Relaxed structures from a DFT study of Si on W's site at the 1/2⟨111⟩ 71° mixed dislocation in W (Im-3m)

They can include metastable forms and reference structures, such as a clean host or a free molecule. Learned potentials proposed many of the starting structures, and made any amorphous part.

The defect in the dipole's cell (SiW608), relaxed in PBEsol with the first 414 atoms held:
609
Lattice="37.532 0 -0.4553 1.2473 31.2353 0.4388 0 0 8.1959" pbc="T T T"
W 36.922 8.81 -0.157
W 33.022 10.916 -0.154
W 36.726 13.341 -0.213
W 25.342 1.913 -0.13
W 33.29 2.059 -0.055
W 29.279 4.149 -0.1
W 21.42 4.219 -0.142
W 37.208 4.397 -0.07
W 25.363 6.362 -0.116
W 33.159 6.452 -0.11
W 17.566 6.561 -0.118
W 29.231 8.595 -0.12
W 21.526 8.669 -0.101
W 25.385 10.83 -0.106
W 17.797 11.057 -0.054
W 21.614 13.177 -0.065
W 37.399 0.061 0.01
W 13.908 8.953 -0.039
W 6.756 9.249 0.12
W 10.371 11.446 0.058
W 6.653 13.708 0.131
W 2.994 11.273 0.212
W 22.564 31.059 0.244
W 3.523 6.744 0.343
W 3.838 2.419 0.469
W 7.911 0.322 0.568
W 7.907 4.784 0.565
W 15.943 0.062 0.672
W 20.04 2.066 0.737
W 11.978 2.424 0.666
W 35.546 11.012 0.735
W 27.98 1.911 0.811
W 24.043 4.155 0.781
W 31.907 4.207 0.823
W 16.131 4.413 0.751
W 27.957 6.356 0.797
W 20.171 6.474 0.792
W 35.771 6.537 0.798
W 12.288 6.76 0.789
W 24.091 8.611 0.802
W 31.803 8.641 0.783
W 16.423 8.842 0.838
W 27.934 10.818 0.79
W 20.313 10.959 0.836
W 35.968 2.169 0.872
W 12.826 11.303 0.92
W 16.62 13.393 0.892
W 16.709 17.959 0.935
W 9.076 9.259 1.008
W 9.16 13.718 0.997
W 12.926 15.843 0.955
W 9.161 18.182 1.005
W 5.337 20.39 1.029
W 12.977 20.359 0.983
W 16.852 22.491 0.982
W 9.16 22.655 1.008
W 13.052 24.835 1.013
W 5.264 24.85 1.003
W 17.036 26.93 1.043
W 9.16 27.111 1.008
W 5.193 29.272 0.968
W 13.122 29.267 1.047
W 5.451 11.428 1.072
W 1.678 13.475 1.123
W 5.385 15.907 1.051
W 1.912 8.925 1.174
W 2.36 4.516 1.311
W 6.277 6.861 1.318
W 2.561 0.18 1.399
W 6.558 2.53 1.437
W 10.575 0.283 1.526
W 14.682 2.297 1.61
W 10.719 4.663 1.593
W 22.698 1.971 1.667
W 30.627 1.967 1.747
W 26.66 4.128 1.707
W 18.784 4.309 1.671
W 34.549 4.293 1.742
W 22.768 6.404 1.702
W 30.556 6.389 1.712
W 14.949 6.658 1.708
W 26.66 8.584 1.707
W 18.968 8.748 1.732
W 34.368 8.715 1.682
W 30.483 10.849 1.685
W 22.843 10.88 1.731
W 11.452 9.096 1.848
W 15.3 11.17 1.795
W 19.111 13.28 1.779
W 15.421 15.735 1.838
W 7.911 11.514 1.931
W 11.654 13.638 1.864
W 7.902 15.95 1.929
W 11.69 18.141 1.892
W 15.507 20.279 1.878
W 7.886 20.421 1.924
W 4.017 22.598 1.932
W 11.729 22.629 1.912
W 15.649 24.765 1.923
W 7.863 24.883 1.917
W 3.912 27.032 1.891
W 11.777 27.084 1.933
W 7.839 29.327 1.903
W 4.376 9.074 2.019
W 4.16 13.613 1.998
W 4.102 18.114 1.963
W 15.78 29.173 1.978
W 19.877 31.177 2.043
W 0.517 11.131 2.072
W 0.861 6.637 2.158
W 35.952 31.177 2.249
W 5.245 0.282 2.342
W 1.129 2.289 2.257
W 5.096 4.655 2.27
W 9.261 2.533 2.429
W 13.256 0.18 2.469
W 17.369 2.176 2.541
W 9.531 6.867 2.54
W 36.726 13.341 2.519
W 25.342 1.913 2.602
W 29.279 4.149 2.632
W 21.42 4.219 2.59
W 13.451 4.529 2.555
W 25.363 6.362 2.616
W 33.159 6.452 2.622
W 17.566 6.561 2.614
W 29.231 8.595 2.612
W 21.526 8.669 2.631
W 36.922 8.81 2.575
W 25.385 10.83 2.626
W 33.022 10.916 2.578
W 37.399 0.061 2.742
W 33.29 2.059 2.677
W 37.208 4.397 2.662
W 13.908 8.953 2.693
W 17.797 11.057 2.678
W 21.614 13.177 2.667
W 14.137 13.515 2.74
W 17.91 15.619 2.723
W 10.371 11.446 2.79
W 10.42 15.925 2.807
W 14.206 18.062 2.78
W 6.628 18.173 2.849
W 18.023 20.182 2.768
W 10.435 20.409 2.82
W 6.588 22.644 2.835
W 14.294 22.57 2.815
W 18.254 24.677 2.832
W 2.66 24.786 2.824
W 10.456 24.877 2.831
W 6.541 27.09 2.815
W 2.529 29.18 2.769
W 10.478 29.326 2.844
W 6.756 9.249 2.852
W 2.994 11.273 2.944
W 6.653 13.708 2.863
W 2.88 15.809 2.904
W 2.798 20.323 2.869
W 14.401 27.02 2.856
W 18.451 29.062 2.905
W 22.564 31.059 2.976
W 3.523 6.744 3.075
W 3.838 2.419 3.201
W 7.911 0.322 3.3
W 7.907 4.784 3.297
W 15.943 0.062 3.404
W 11.978 2.424 3.398
W 27.98 1.911 3.543
W 20.04 2.066 3.469
W 24.043 4.155 3.513
W 16.131 4.413 3.483
W 27.957 6.356 3.529
W 20.171 6.474 3.524
W 35.771 6.537 3.53
W 12.288 6.76 3.521
W 24.091 8.611 3.534
W 31.803 8.641 3.515
W 27.934 10.818 3.522
W 35.546 11.012 3.467
W 35.968 2.169 3.604
W 31.907 4.207 3.555
W 16.423 8.842 3.57
W 20.313 10.959 3.568
W 16.62 13.393 3.624
W 9.076 9.259 3.741
W 12.826 11.303 3.652
W 9.16 13.718 3.729
W 12.926 15.843 3.687
W 16.709 17.959 3.667
W 9.161 18.182 3.737
W 12.977 20.359 3.715
W 16.852 22.491 3.714
W 9.16 22.655 3.74
W 13.052 24.835 3.745
W 5.264 24.85 3.735
W 9.16 27.111 3.74
W 5.193 29.272 3.7
W 5.451 11.428 3.804
W 5.385 15.907 3.783
W 5.337 20.39 3.761
W 17.036 26.93 3.775
W 13.122 29.267 3.779
W 1.912 8.925 3.906
W 1.678 13.475 3.855
W 2.36 4.516 4.043
W 6.277 6.861 4.05
W 2.561 0.18 4.131
W 6.558 2.53 4.169
W 10.576 0.283 4.258
W 14.682 2.297 4.342
W 10.719 4.663 4.325
W 22.698 1.971 4.399
W 26.66 4.128 4.439
W 18.784 4.309 4.403
W 22.768 6.404 4.434
W 30.556 6.389 4.444
W 14.949 6.658 4.44
W 26.66 8.584 4.439
W 34.368 8.715 4.414
W 30.483 10.849 4.417
W 30.627 1.967 4.479
W 34.549 4.293 4.474
W 18.968 8.748 4.464
W 22.843 10.88 4.463
W 15.3 11.17 4.526
W 19.111 13.28 4.511
W 11.452 9.096 4.58
W 11.655 13.638 4.596
W 15.421 15.735 4.57
W 11.69 18.141 4.624
W 15.507 20.279 4.61
W 11.729 22.629 4.644
W 7.863 24.883 4.649
W 3.912 27.032 4.623
W 7.839 29.327 4.635
W 7.911 11.514 4.663
W 4.16 13.613 4.73
W 7.902 15.95 4.661
W 4.102 18.114 4.695
W 7.886 20.421 4.656
W 4.017 22.598 4.664
W 15.649 24.765 4.655
W 11.777 27.084 4.665
W 15.78 29.173 4.71
W 4.376 9.074 4.751
W 0.517 11.131 4.804
W 19.877 31.177 4.775
W 0.861 6.637 4.89
W 1.129 2.289 4.989
W 5.096 4.655 5.002
W 35.952 31.177 4.981
W 5.245 0.282 5.074
W 13.256 0.18 5.201
W 9.261 2.533 5.161
W 25.342 1.913 5.334
W 17.369 2.176 5.273
W 21.42 4.219 5.322
W 13.451 4.529 5.287
W 25.363 6.362 5.348
W 17.566 6.561 5.346
W 9.53 6.866 5.272
W 29.231 8.595 5.344
W 36.922 8.81 5.307
W 33.022 10.916 5.31
W 36.726 13.341 5.251
W 33.29 2.059 5.409
W 29.279 4.149 5.364
W 37.207 4.397 5.394
W 33.159 6.452 5.354
W 21.526 8.669 5.363
W 13.908 8.953 5.425
W 25.385 10.83 5.358
W 17.797 11.057 5.41
W 21.614 13.177 5.399
W 37.399 0.061 5.474
W 10.371 11.446 5.522
W 14.137 13.515 5.472
W 17.91 15.619 5.455
W 10.42 15.925 5.539
W 14.206 18.062 5.511
W 18.023 20.182 5.5
W 14.294 22.57 5.547
W 6.541 27.09 5.547
W 2.529 29.18 5.501
W 6.756 9.249 5.584
W 6.653 13.708 5.595
W 2.88 15.809 5.636
W 6.628 18.173 5.581
W 2.798 20.323 5.601
W 10.435 20.409 5.552
W 6.588 22.644 5.567
W 18.254 24.677 5.564
W 2.66 24.786 5.556
W 10.456 24.877 5.563
W 14.401 27.02 5.588
W 18.451 29.062 5.637
W 10.478 29.326 5.576
W 2.994 11.273 5.676
W 22.564 31.059 5.708
W 3.523 6.744 5.807
W 3.838 2.419 5.933
W 7.911 0.322 6.032
W 7.907 4.784 6.029
W 15.943 0.062 6.136
W 11.978 2.424 6.13
W 20.04 2.066 6.201
W 24.043 4.155 6.245
W 16.131 4.413 6.215
W 31.803 8.641 6.246
W 35.546 11.012 6.199
W 27.98 1.911 6.275
W 35.968 2.169 6.336
W 31.907 4.207 6.287
W 27.957 6.356 6.261
W 20.171 6.474 6.256
W 35.771 6.537 6.262
W 12.288 6.76 6.253
W 24.091 8.611 6.266
W 16.423 8.842 6.302
W 27.934 10.818 6.254
W 20.313 10.959 6.3
W 12.826 11.303 6.384
W 16.62 13.393 6.356
W 12.926 15.843 6.419
W 16.709 17.959 6.399
W 12.977 20.359 6.447
W 16.852 22.491 6.446
W 5.193 29.272 6.432
W 9.076 9.26 6.472
W 5.451 11.428 6.536
W 9.16 13.718 6.46
W 5.385 15.907 6.515
W 9.161 18.182 6.469
W 5.337 20.39 6.493
W 9.16 22.655 6.472
W 13.052 24.835 6.477
W 5.264 24.85 6.467
W 17.036 26.93 6.507
W 9.16 27.111 6.472
W 13.122 29.267 6.511
W 1.912 8.925 6.638
W 1.678 13.475 6.587
W 2.36 4.516 6.775
W 6.277 6.861 6.782
W 2.561 0.18 6.863
W 6.558 2.53 6.901
W 10.575 0.283 6.99
W 22.698 1.971 7.132
W 14.682 2.297 7.074
W 18.784 4.309 7.135
W 10.719 4.663 7.057
W 34.368 8.715 7.146
W 30.483 10.849 7.149
W 30.627 1.967 7.211
W 26.66 4.128 7.171
W 34.549 4.293 7.206
W 22.768 6.404 7.166
W 30.556 6.389 7.176
W 14.949 6.658 7.172
W 26.66 8.584 7.171
W 18.968 8.748 7.196
W 22.843 10.88 7.195
W 19.111 13.28 7.243
W 11.452 9.096 7.312
W 15.3 11.17 7.259
W 11.654 13.638 7.328
W 15.421 15.735 7.302
W 15.507 20.279 7.342
W 7.911 11.514 7.395
W 7.902 15.95 7.393
W 4.102 18.114 7.427
W 11.69 18.141 7.356
W 7.886 20.421 7.388
W 4.017 22.598 7.396
W 11.729 22.629 7.376
W 15.649 24.765 7.387
W 7.863 24.883 7.381
W 3.912 27.032 7.355
W 11.777 27.084 7.397
W 15.78 29.173 7.442
W 7.839 29.327 7.367
W 4.376 9.074 7.483
W 0.517 11.131 7.536
W 4.16 13.613 7.462
W 19.877 31.177 7.507
W 0.861 6.637 7.622
W 1.129 2.289 7.721
W 5.096 4.655 7.734
W 35.952 31.177 7.713
W 5.245 0.282 7.806
W 13.256 0.18 7.933
W 9.261 2.532 7.893
W 17.369 2.176 8.005
W 13.451 4.529 8.019
W 9.531 6.866 8.004
W 14.137 13.515 8.204
W 17.91 15.619 8.187
W 14.206 18.062 8.244
W 18.023 20.182 8.232
W 2.529 29.18 8.234
W 10.42 15.925 8.271
W 6.628 18.173 8.313
W 2.798 20.323 8.333
W 10.435 20.409 8.284
W 6.588 22.644 8.299
W 14.294 22.57 8.279
W 18.254 24.677 8.296
W 2.66 24.786 8.288
W 10.456 24.877 8.295
W 14.401 27.02 8.32
W 6.541 27.09 8.279
W 10.478 29.326 8.308
W 2.88 15.809 8.368
W 18.451 29.062 8.369
W 29.191 13.066 -0.135
W 26.236 24.388 0.164
W 22.364 26.713 0.158
W 26.557 28.705 0.281
W 30.693 26.553 0.437
W 30.571 30.952 0.37
W 34.682 28.944 0.455
W 35.3 20.11 0.645
W 34.946 24.599 0.556
W 35.433 15.553 0.689
W 31.663 17.622 0.721
W 31.41 22.163 0.691
W 24.13 13.1 0.822
W 31.718 13.124 0.751
W 27.918 15.29 0.786
W 27.922 19.728 0.779
W 20.402 15.507 0.876
W 24.174 17.615 0.85
W 20.529 20.074 0.92
W 24.406 22.158 0.872
W 1.45 22.524 1.033
W 20.872 24.58 1.005
W 1.268 26.944 0.973
W 1.591 18.019 1.079
W 25.087 26.585 1.12
W 21.136 28.944 1.104
W 25.245 30.957 1.187
W 29.255 28.7 1.272
W 33.254 31.054 1.314
W 29.484 24.307 1.369
W 33.44 26.712 1.399
W 37.38 29.068 1.386
W 37.805 20.228 1.525
W 33.891 22.312 1.54
W 37.575 24.701 1.461
W 34.229 13.221 1.635
W 37.921 15.685 1.569
W 34.143 17.763 1.592
W 30.368 19.813 1.637
W 26.658 13.059 1.71
W 30.436 15.33 1.664
W 26.667 17.531 1.718
W 26.808 22.001 1.68
W 22.896 15.402 1.759
W 19.204 17.849 1.822
W 23.009 19.949 1.794
W 19.403 22.397 1.877
W 23.526 24.482 1.923
W 19.688 26.826 1.962
W 23.841 28.818 2.048
W 27.903 26.443 2.137
W 27.908 30.914 2.143
W 31.969 28.809 2.241
W 36.135 26.838 2.329
W 36.426 22.429 2.419
W 32.275 24.481 2.364
W 32.94 15.428 2.542
W 36.626 17.898 2.474
W 32.829 19.961 2.505
W 29.191 13.067 2.598
W 25.401 15.318 2.641
W 29.169 17.526 2.586
W 29.091 21.963 2.619
W 21.691 17.731 2.706
W 25.465 19.811 2.654
W 21.926 22.29 2.756
W 26.284 24.37 2.892
W 22.366 26.712 2.89
W 26.558 28.704 3.014
W 30.571 30.953 3.102
W 30.697 26.559 3.163
W 34.682 28.944 3.186
W 34.946 24.598 3.287
W 35.434 15.554 3.42
W 31.659 17.629 3.448
W 35.301 20.109 3.375
W 31.454 22.15 3.438
W 31.717 13.124 3.483
W 27.917 15.292 3.517
W 27.916 19.722 3.515
W 24.13 13.102 3.555
W 20.402 15.507 3.608
W 24.175 17.612 3.583
W 24.403 22.155 3.596
W 20.527 20.074 3.652
W 20.872 24.581 3.737
W 1.267 26.945 3.704
W 1.59 18.019 3.811
W 1.447 22.524 3.765
W 25.099 26.575 3.849
W 21.136 28.943 3.836
W 25.245 30.957 3.919
W 29.257 28.702 4.004
W 33.253 31.054 4.047
W 29.518 24.368 4.112
W 33.441 26.712 4.131
W 37.379 29.068 4.118
W 37.576 24.702 4.194
W 37.921 15.685 4.302
W 34.14 17.762 4.326
W 37.806 20.227 4.258
W 33.898 22.31 4.28
W 26.658 13.058 4.443
W 34.229 13.22 4.368
W 30.438 15.332 4.398
W 30.378 19.798 4.379
W 26.774 21.983 4.436
W 22.895 15.401 4.492
W 26.666 17.533 4.455
W 23.01 19.95 4.528
W 19.204 17.849 4.554
W 19.406 22.396 4.61
W 23.531 24.479 4.653
W 19.689 26.826 4.694
W 23.841 28.817 4.778
W 27.905 26.45 4.876
W 27.909 30.914 4.876
W 31.968 28.807 4.974
W 32.28 24.484 5.099
W 36.135 26.838 5.061
W 36.626 17.897 5.205
W 32.83 19.959 5.238
W 36.425 22.429 5.151
W 29.191 13.067 5.329
W 32.942 15.428 5.273
W 29.167 17.528 5.316
W 29.081 21.977 5.348
W 25.402 15.321 5.372
W 21.69 17.732 5.438
W 25.465 19.81 5.393
W 21.933 22.292 5.488
W 26.3 24.373 5.629
W 22.367 26.711 5.621
W 26.557 28.706 5.744
W 30.572 30.953 5.834
W 30.699 26.557 5.907
W 34.681 28.945 5.919
W 34.945 24.6 6.021
W 35.302 20.108 6.109
W 31.718 13.124 6.215
W 35.433 15.554 6.154
W 31.661 17.625 6.186
W 31.43 22.146 6.173
W 24.13 13.101 6.287
W 27.918 15.29 6.25
W 20.402 15.508 6.34
W 24.171 17.613 6.315
W 27.927 19.733 6.252
W 24.417 22.161 6.342
W 20.529 20.075 6.384
W 1.267 26.945 6.436
W 1.591 18.018 6.544
W 1.449 22.524 6.497
W 20.871 24.581 6.469
W 25.094 26.582 6.576
W 21.137 28.944 6.567
W 29.254 28.695 6.737
W 25.245 30.956 6.652
W 33.254 31.055 6.779
W 29.472 24.308 6.866
W 37.576 24.701 6.926
W 33.441 26.712 6.865
W 37.379 29.068 6.85
W 37.92 15.685 7.033
W 37.804 20.228 6.989
W 33.899 22.312 7.008
W 34.23 13.219 7.1
W 30.436 15.331 7.127
W 34.142 17.763 7.058
W 30.371 19.809 7.114
W 26.658 13.059 7.174
W 22.897 15.402 7.224
W 26.663 17.528 7.183
W 26.835 22.023 7.185
W 19.204 17.849 7.286
W 23.011 19.952 7.259
W 19.403 22.397 7.341
W 23.527 24.481 7.383
W 19.688 26.826 7.426
W 23.839 28.818 7.511
W 27.893 26.445 7.61
W 27.909 30.915 7.607
W 31.967 28.806 7.706
W 32.27 24.485 7.83
W 36.134 26.839 7.793
W 36.626 17.898 7.938
W 36.422 22.43 7.883
W 32.94 15.43 8.005
W 29.169 17.528 8.048
W 32.824 19.965 7.971
W 25.402 15.322 8.106
W 25.469 19.816 8.117
Si 29.092 21.944 8.109
W 21.69 17.733 8.17
W 21.932 22.292 8.219
